Relaxed crystal structures

Li2MoO3 (C2/m), relaxed in r2SCAN:
{"group": "C2/m", "cell": {"a": 4.796, "b": 8.757, "c": 5.269, "beta": 108.6}, "sites": [["Mo", "4g", 0, 0.1841, 0], ["Li", "2b", 0, 0.5, 0], ["Li", "2c", 0, 0, 0.5], ["Li", "4h", 0, 0.6522, 0.5], ["O", "4i", 0.2282, 0, 0.2149], ["O", "8j", 0.2415, 0.3321, 0.2548]]}

Li2RuO3 (C2/c), relaxed in r2SCAN:
{"group": "C2/c", "cell": {"a": 5.16, "b": 8.627, "c": 5.094, "beta": 112.03}, "sites": [["Ru", "4e", 0, 0.0887, 0.25], ["Li", "4e", 0, 0.4186, 0.25], ["Li", "4e", 0, 0.7445, 0.25], ["O", "4d", 0.25, 0.25, 0.5], ["O", "8f", 0.27, 0.5766, 0.4962]]}

Li2ReO3 (P4/mmm), relaxed in r2SCAN:
{"group": "P4/mmm", "cell": {"a": 4.013, "c": 4.012}, "sites": [["Re", "1a", 0, 0, 0], ["Li", "2e", 0, 0.5, 0.5], ["O", "2f", 0, 0.5, 0], ["O", "1b", 0, 0, 0.5]]}
